Relaxed structures: P6/mmm YSi2(10-11) on 4H SiC(11-20)

5 cells of YSi2(10-11) on 2 of SiC(11-20), with [10-1-2] along [1-100]; the film is strained by +0.2% and −1.0% in the plane and +0.8% along its normal. The learned potential PET-MAD placed the film on the substrate, for up to three pairs of terminations. DFT then relaxed up to 6 Å on each side of the interface, with the rest of the substrate held and the rest of the film rigid, and the same atoms of each slab alone.

The strained slab of P6/mmm YSi2(10-11) alone (50 Si and 25 Y atoms), relaxed in r2SCAN+rVV10:
75
Lattice="-10.6485 0 0 -5.3243 -10.0628 0 0 0 25.6" pbc="T T F"
Si -8.181 -8.782 6.99
Si -13.506 -6.769 6.99
Si -8.181 -4.756 6.99
Si -2.857 -2.744 6.99
Si -8.181 -0.731 6.99
Si -12.52 -8.786 7.724
Y -4.988 -8.778 7.695
Y -10.312 -6.766 7.695
Si -7.195 -6.774 7.724
Si -12.52 -4.761 7.724
Y -4.988 -4.753 7.695
Y -10.312 -2.74 7.695
Si -7.195 -2.749 7.724
Y -4.988 -0.728 7.695
Si -1.871 -0.736 7.724
Si -11.218 -8.802 9.749
Si -5.893 -6.79 9.749
Si -11.218 -4.777 9.749
Si -5.893 -2.764 9.749
Si -0.569 -0.752 9.749
Y -8.091 -8.798 10.185
Y -13.415 -6.785 10.185
Y -8.091 -4.773 10.185
Y -2.767 -2.76 10.185
Y -8.091 -0.748 10.185
Si -5.016 -8.803 10.587
Si -10.34 -6.791 10.587
Si -5.016 -4.778 10.587
Si -10.34 -2.766 10.587
Si -5.016 -0.753 10.587
Si -14.121 -8.817 12.359
Si -8.797 -6.804 12.359
Si -3.472 -4.792 12.359
Si -8.797 -2.779 12.359
Si -3.472 -0.767 12.359
Y -11.066 -8.817 12.808
Y -5.742 -6.804 12.808
Y -11.066 -4.792 12.808
Y -5.742 -2.779 12.808
Y -0.418 -0.767 12.808
Si -8.006 -8.816 13.254
Si -13.33 -6.804 13.254
Si -8.006 -4.791 13.254
Si -2.681 -2.778 13.254
Si -8.006 -0.766 13.254
Si -6.411 -8.821 14.987
Si -11.735 -6.808 14.987
Si -6.411 -4.796 14.987
Si -11.735 -2.783 14.987
Si -6.411 -0.771 14.987
Y -14.005 -8.82 15.438
Y -8.681 -6.807 15.438
Y -3.357 -4.795 15.438
Y -8.681 -2.782 15.438
Y -3.357 -0.769 15.438
Si -10.887 -8.822 15.842
Si -5.563 -6.809 15.842
Si -10.887 -4.796 15.842
Si -5.563 -2.784 15.842
Si -10.887 -0.771 15.842
Si -9.575 -8.828 17.838
Si -4.251 -6.815 17.838
Si -9.575 -4.803 17.838
Si -4.251 -2.79 17.838
Si -9.575 -0.777 17.838
Y -6.495 -8.824 17.902
Y -11.819 -6.812 17.902
Y -6.495 -4.799 17.902
Y -11.819 -2.786 17.902
Y -6.495 -0.774 17.902
Si -13.937 -8.825 18.62
Si -8.613 -6.813 18.62
Si -3.289 -4.8 18.62
Si -8.613 -2.788 18.62
Si -3.289 -0.775 18.62
